Relaxed structures from a DFT study of these cases:
- a 2-atom W cluster on bare α-MoO3(010)
- a single W adatom on bare α-MoO3(010)
- a 3-atom W cluster on bare α-MoO3(010)
- a 4-atom W cluster on bare α-MoO3(010)
- a 5-atom W cluster on bare α-MoO3(010)
- a 6-atom W cluster on bare α-MoO3(010)

They can include metastable forms and reference structures, such as a clean host or a free molecule. Learned potentials proposed many of the starting structures, and made any amorphous part.

A slab (Mo18O54W6, net moment 2 μB), relaxed in r2SCAN+rVV10 with the first 27 atoms held:
78
Lattice="11.0355 0 0 0 11.7096 0 0 0 24.7" pbc="T T F"
O 2.754 3.767 2
O 6.432 3.767 2
O 10.111 3.767 2
O 2.754 7.671 2
O 6.432 7.671 2
O 10.111 7.671 2
O 2.754 11.574 2
O 6.432 11.574 2
O 10.111 11.574 2
Mo 2.754 3.602 3.657
Mo 6.432 3.602 3.657
Mo 10.111 3.602 3.657
Mo 2.754 7.505 3.657
Mo 6.432 7.505 3.657
Mo 10.111 7.505 3.657
Mo 2.754 11.408 3.657
Mo 6.432 11.408 3.657
Mo 10.111 11.408 3.657
O 2.754 1.868 3.876
O 6.432 1.868 3.876
O 10.111 1.868 3.876
O 2.754 5.771 3.876
O 6.432 5.771 3.876
O 10.111 5.771 3.876
O 2.754 9.674 3.876
O 6.432 9.674 3.876
O 10.111 9.674 3.876
O 8.284 11.635 4.109
O 0.929 7.76 4.246
O 0.93 3.844 4.26
O 4.579 3.864 4.292
O 8.269 3.872 4.276
O 4.58 7.714 4.302
O 8.27 7.692 4.29
O 4.516 11.668 4.253
O 0.99 11.684 4.418
O 6.442 0.032 5.766
O 10.083 11.659 5.905
O 6.402 4.008 6.034
O 2.783 3.903 6.142
O 10.121 3.922 6.058
O 6.402 7.642 6.052
O 10.111 7.796 6.083
O 2.791 7.811 6.157
O 8.245 1.99 6.366
O 0.94 5.915 6.414
O 8.179 9.695 6.357
Mo 8.243 11.699 6.378
Mo 0.874 0.177 6.542
O 0.892 1.919 6.475
Mo 8.267 3.982 6.515
Mo 8.268 7.698 6.522
O 0.906 9.804 6.462
Mo 4.651 11.701 6.51
O 4.659 1.962 6.578
Mo 0.92 4.149 6.594
Mo 0.919 8.007 6.631
O 4.696 9.732 6.568
Mo 4.61 3.973 6.675
O 8.316 5.836 6.652
Mo 4.608 7.716 6.678
O 2.708 11.701 6.749
O 4.559 5.836 6.848
O 0.102 0.02 8.341
W 7.744 1.616 8.286
O 8.102 3.587 8.299
O 0.873 3.954 8.256
O 0.872 7.862 8.296
O 8.119 8.106 8.307
W 7.749 10.07 8.284
O 4.733 3.473 8.448
W 5.204 1.506 8.454
O 4.731 8.23 8.452
W 5.216 10.187 8.451
W 9.503 11.704 9.276
O 5.04 11.699 9.847
W 7.019 11.705 10.164
O 8.736 11.705 11.034

A slab (Mo18O54W6, net moment 2 μB), relaxed in PBEsol with the first 27 atoms held:
78
Lattice="11.0355 0 0 0 11.7096 0 0 0 24.7" pbc="T T F"
O 2.754 3.767 2
O 6.432 3.767 2
O 10.111 3.767 2
O 2.754 7.671 2
O 6.432 7.671 2
O 10.111 7.671 2
O 2.754 11.574 2
O 6.432 11.574 2
O 10.111 11.574 2
Mo 2.754 3.602 3.657
Mo 6.432 3.602 3.657
Mo 10.111 3.602 3.657
Mo 2.754 7.505 3.657
Mo 6.432 7.505 3.657
Mo 10.111 7.505 3.657
Mo 2.754 11.408 3.657
Mo 6.432 11.408 3.657
Mo 10.111 11.408 3.657
O 2.754 1.868 3.876
O 6.432 1.868 3.876
O 10.111 1.868 3.876
O 2.754 5.771 3.876
O 6.432 5.771 3.876
O 10.111 5.771 3.876
O 2.754 9.674 3.876
O 6.432 9.674 3.876
O 10.111 9.674 3.876
O 0.882 3.85 4.23
O 4.586 3.846 4.194
O 4.594 7.772 4.207
O 0.917 11.635 4.24
O 8.293 3.875 4.336
O 0.852 7.775 4.349
O 4.588 11.624 4.276
O 8.282 11.594 4.283
O 8.333 7.736 4.388
O 6.399 3.742 5.833
O 2.773 7.677 5.826
O 6.426 8.015 5.909
O 2.781 3.996 5.993
O 6.429 11.536 5.98
O 10.139 11.68 6.023
O 2.766 0.069 6.081
O 5.019 5.894 6.192
O 8.187 1.873 6.336
O 10.023 3.967 6.263
O 0.898 5.864 6.33
O 0.894 2.031 6.41
Mo 4.561 7.965 6.421
O 4.736 1.925 6.489
Mo 0.997 7.903 6.507
Mo 8.297 7.888 6.545
O 0.965 9.666 6.519
O 4.427 9.814 6.547
Mo 8.284 11.57 6.459
Mo 0.918 0.232 6.565
Mo 8.159 3.936 6.566
Mo 4.648 4.002 6.602
Mo 0.936 4.081 6.597
O 7.798 5.843 6.619
O 10.124 7.694 6.617
O 8.379 9.712 6.567
Mo 4.615 11.658 6.551
W 6.126 6.399 7.76
O 0.885 0.052 8.233
W 7.866 2.035 8.217
O 8.375 0.159 8.297
W 5.361 2.136 8.349
O 3.637 3.28 8.288
O 1.035 4.041 8.275
O 1.736 7.54 8.262
O 7.643 7.597 8.251
O 4.854 0.185 8.369
O 5.202 8.113 8.45
O 8.463 3.881 8.719
W 3.522 7.362 8.781
W 4.198 4.96 9.046
W 6.585 4.292 9.129

A slab (Mo18O54W6, net moment 2 μB), relaxed in rev-vdW-DF2 with the first 27 atoms held:
78
Lattice="11.0355 0 0 0 11.7096 0 0 0 24.7" pbc="T T F"
O 2.754 3.767 2
O 6.432 3.767 2
O 10.111 3.767 2
O 2.754 7.671 2
O 6.432 7.671 2
O 10.111 7.671 2
O 2.754 11.574 2
O 6.432 11.574 2
O 10.111 11.574 2
Mo 2.754 3.602 3.657
Mo 6.432 3.602 3.657
Mo 10.111 3.602 3.657
Mo 2.754 7.505 3.657
Mo 6.432 7.505 3.657
Mo 10.111 7.505 3.657
Mo 2.754 11.408 3.657
Mo 6.432 11.408 3.657
Mo 10.111 11.408 3.657
O 2.754 1.868 3.876
O 6.432 1.868 3.876
O 10.111 1.868 3.876
O 2.754 5.771 3.876
O 6.432 5.771 3.876
O 10.111 5.771 3.876
O 2.754 9.674 3.876
O 6.432 9.674 3.876
O 10.111 9.674 3.876
O 4.585 3.852 4.184
O 4.595 7.773 4.221
O 0.881 3.854 4.256
O 0.918 11.644 4.251
O 4.588 11.632 4.291
O 8.281 11.6 4.304
O 8.295 3.877 4.354
O 8.335 7.738 4.402
O 0.851 7.782 4.364
O 6.393 3.745 5.872
O 2.776 7.654 5.856
O 6.423 8.038 5.943
O 6.427 11.511 6.027
O 10.144 11.677 6.049
O 2.765 0.089 6.119
O 2.793 3.996 6.052
O 10.014 3.973 6.308
O 5.017 5.894 6.259
O 8.187 1.869 6.396
O 0.902 5.861 6.352
O 0.884 2.038 6.459
Mo 0.998 7.898 6.544
Mo 4.558 7.959 6.472
Mo 8.287 11.563 6.501
Mo 0.917 0.227 6.625
O 4.755 1.929 6.563
Mo 8.156 3.936 6.618
Mo 8.292 7.875 6.59
O 0.975 9.672 6.554
O 8.392 9.707 6.614
O 4.401 9.812 6.584
Mo 4.61 11.657 6.609
Mo 4.647 4.003 6.683
Mo 0.934 4.075 6.657
O 7.78 5.853 6.668
O 10.122 7.668 6.665
W 6.13 6.402 7.85
O 0.882 0.058 8.302
O 8.399 0.151 8.349
W 7.897 2.041 8.298
O 1.008 4.066 8.345
O 1.715 7.537 8.321
O 7.647 7.603 8.327
O 4.849 0.172 8.43
W 5.385 2.145 8.438
O 3.616 3.266 8.393
O 5.192 8.133 8.519
O 8.472 3.911 8.784
W 3.505 7.38 8.86
W 4.182 4.961 9.137
W 6.585 4.304 9.248

A slab (Mo18O54W6), relaxed in PBEsol with the first 27 atoms held:
78
Lattice="11.0355 0 0 0 11.7096 0 0 0 24.7" pbc="T T F"
O 2.754 3.767 2
O 6.432 3.767 2
O 10.111 3.767 2
O 2.754 7.671 2
O 6.432 7.671 2
O 10.111 7.671 2
O 2.754 11.574 2
O 6.432 11.574 2
O 10.111 11.574 2
Mo 2.754 3.602 3.657
Mo 6.432 3.602 3.657
Mo 10.111 3.602 3.657
Mo 2.754 7.505 3.657
Mo 6.432 7.505 3.657
Mo 10.111 7.505 3.657
Mo 2.754 11.408 3.657
Mo 6.432 11.408 3.657
Mo 10.111 11.408 3.657
O 2.754 1.868 3.876
O 6.432 1.868 3.876
O 10.111 1.868 3.876
O 2.754 5.771 3.876
O 6.432 5.771 3.876
O 10.111 5.771 3.876
O 2.754 9.674 3.876
O 6.432 9.674 3.876
O 10.111 9.674 3.876
O 8.291 3.851 4.019
O 8.267 7.745 4.087
O 4.582 11.638 4.149
O 4.58 3.869 4.199
O 0.943 3.852 4.324
O 4.578 7.753 4.257
O 0.917 7.794 4.364
O 0.887 11.586 4.386
O 8.306 11.571 4.36
O 10.031 3.902 5.829
O 9.931 7.745 5.876
O 6.468 3.836 6.045
O 6.386 11.622 6
O 2.886 3.851 6.114
O 2.779 11.613 6.127
O 8.229 1.965 6.237
O 0.977 5.833 6.171
O 2.757 7.874 6.226
O 10.052 0.129 6.322
O 6.538 7.889 6.333
O 0.932 1.93 6.388
O 4.628 1.902 6.453
Mo 0.998 3.932 6.479
O 4.663 5.908 6.475
Mo 0.874 7.827 6.529
O 4.617 9.787 6.481
Mo 4.699 4.118 6.627
W 10.026 5.804 6.638
Mo 0.976 11.522 6.553
Mo 8.104 11.618 6.603
Mo 4.578 0.134 6.704
O 8.092 5.793 6.675
Mo 4.582 7.985 6.726
O 0.819 9.692 6.654
W 10.073 2.105 6.939
O 8.294 9.788 6.914
Mo 8.261 7.936 6.985
Mo 8.151 3.77 7.159
O 4.817 3.925 8.298
O 4.605 0.036 8.378
O 0.77 0.178 8.38
O 7.837 0.46 8.39
O 1.348 4.172 8.383
O 4.559 7.884 8.394
O 1.004 7.673 8.548
W 10.368 6.963 8.746
W 10.55 4.077 8.75
O 8.705 7.843 8.877
O 8.376 4.045 9.112
W 8.437 2.08 9.182
W 10.764 1.543 9.285

A slab (Mo18O54W6), relaxed in rev-vdW-DF2 with the first 27 atoms held:
78
Lattice="11.0355 0 0 0 11.7096 0 0 0 24.7" pbc="T T F"
O 2.754 3.767 2
O 6.432 3.767 2
O 10.111 3.767 2
O 2.754 7.671 2
O 6.432 7.671 2
O 10.111 7.671 2
O 2.754 11.574 2
O 6.432 11.574 2
O 10.111 11.574 2
Mo 2.754 3.602 3.657
Mo 6.432 3.602 3.657
Mo 10.111 3.602 3.657
Mo 2.754 7.505 3.657
Mo 6.432 7.505 3.657
Mo 10.111 7.505 3.657
Mo 2.754 11.408 3.657
Mo 6.432 11.408 3.657
Mo 10.111 11.408 3.657
O 2.754 1.868 3.876
O 6.432 1.868 3.876
O 10.111 1.868 3.876
O 2.754 5.771 3.876
O 6.432 5.771 3.876
O 10.111 5.771 3.876
O 2.754 9.674 3.876
O 6.432 9.674 3.876
O 10.111 9.674 3.876
O 8.293 3.874 4.045
O 8.264 7.767 4.089
O 4.582 3.887 4.199
O 4.582 11.652 4.159
O 0.954 3.864 4.324
O 4.577 7.764 4.271
O 0.916 7.81 4.372
O 0.884 11.596 4.397
O 8.303 11.587 4.372
O 10.098 3.9 5.851
O 9.917 7.71 5.916
O 6.378 11.608 6.04
O 6.455 3.843 6.081
O 2.895 3.859 6.152
O 0.936 5.843 6.185
O 2.767 11.629 6.159
O 8.184 1.98 6.328
O 2.747 7.871 6.267
O 10.035 0.17 6.36
O 6.537 7.918 6.378
O 0.913 1.947 6.454
O 4.631 1.901 6.521
Mo 1.008 3.944 6.545
O 4.663 5.911 6.531
O 4.596 9.792 6.525
Mo 0.87 7.842 6.58
Mo 0.966 11.544 6.594
Mo 4.703 4.108 6.705
W 9.991 5.782 6.727
O 0.806 9.702 6.701
Mo 8.087 11.629 6.673
Mo 4.568 0.117 6.78
O 8.051 5.795 6.792
Mo 4.582 7.975 6.801
W 10.037 2.143 7.02
O 8.314 9.799 6.994
Mo 8.257 7.94 7.07
Mo 8.075 3.765 7.311
O 0.778 0.168 8.442
O 4.836 3.932 8.386
O 4.581 0.023 8.463
O 7.818 0.44 8.484
O 1.36 4.182 8.451
O 4.55 7.907 8.478
O 1.021 7.67 8.602
W 10.369 6.974 8.828
W 10.553 4.072 8.853
O 8.701 7.859 8.976
W 8.422 2.058 9.306
O 8.381 4.029 9.276
W 10.771 1.523 9.366
